Relaxed surfaces of CaZrSe2 (R-3m)

Miller indices refer to the conventional cell with roughly a = 4.0 Å, c = 20.8 Å. A slab's termination, or an adsorbate's site, needn't be the most stable one. Unless it was free, the lattice is the bulk crystal's, which may come from another functional.

A (10-14) slab (4 Ca, 8 Se and 4 Zr atoms), relaxed in r2SCAN with the first 8 atoms held:
16
Lattice="3.9369 0 0 0 8.1213 0 0 0 23.5952" pbc="T T F"
Se 1.968 6.408 10.335
Zr 0 0.244 10.385
Se 1.968 2.2 10.435
Ca 0 4.304 10.385
Se 0 0.195 13.161
Zr 1.968 2.152 13.21
Ca 1.968 6.213 13.21
Se 0 4.109 13.26
Se 0 0.619 7.399
Se 0 4.885 7.397
Ca 1.968 2.688 7.561
Zr 1.968 6.906 7.865
Zr 0 3.611 15.73
Ca 0 7.829 16.035
Se 1.968 1.777 16.197
Se 1.968 5.632 16.198

A (10-17) slab (10 Ca, 20 Se and 10 Zr atoms), relaxed in r2SCAN with the first 14 atoms held:
40
Lattice="3.9369 0 0 0 20.8401 0 0 0 26.0299" pbc="T T F"
Se 1.968 7.218 11.296
Se 0 17.638 11.296
Ca 0 5.206 11.914
Ca 1.968 15.626 11.914
Se 1.968 3.194 12.532
Se 0 13.614 12.532
Zr 0 1.297 13.015
Zr 1.968 11.718 13.015
Se 0 9.821 13.498
Se 1.968 20.241 13.498
Ca 1.968 7.809 14.116
Ca 0 18.229 14.116
Se 0 5.797 14.734
Se 1.968 16.217 14.734
Se 1.968 18.602 7.527
Ca 0 20.654 7.521
Se 0 8.388 7.887
Zr 0 17.145 8.74
Zr 1.968 6.826 8.767
Se 0 4.734 8.958
Se 1.968 15.056 8.983
Ca 1.968 2.647 9.574
Ca 0 13.012 9.68
Se 0 0.5 10.324
Se 1.968 10.975 10.299
Zr 1.968 19.225 10.286
Zr 0 8.944 10.54
Zr 0 14.491 15.49
Se 0 2.095 15.706
Zr 1.968 4.21 15.744
Se 1.968 12.46 15.731
Ca 0 10.423 16.35
Ca 1.968 20.788 16.456
Se 1.968 8.38 17.047
Se 0 18.701 17.072
Zr 0 6.291 17.29
Zr 1.968 16.609 17.263
Se 0 15.047 18.143
Ca 0 2.781 18.509
Se 1.968 4.833 18.503

A (0001) slab (4 Ca, 8 Se and 4 Zr atoms), relaxed in r2SCAN with the first 6 atoms held:
16
Lattice="3.9369 0 0 0 6.8189 0 0 0 28.4795" pbc="T T F"
Se 0 0 12.469
Se 1.968 3.409 12.469
Ca 0 2.273 14.24
Ca 1.968 5.682 14.24
Se 1.968 1.136 16.011
Se 0 4.546 16.011
Ca 0 0.068 7.733
Se 1.968 5.38 8.96
Se 0 2.199 9.451
Zr 1.968 0.695 10.721
Zr 0 4.729 10.782
Zr 1.968 3.226 17.697
Zr 0 0.442 17.759
Se 1.968 5.756 19.029
Se 0 2.576 19.519
Ca 1.968 1.069 20.746
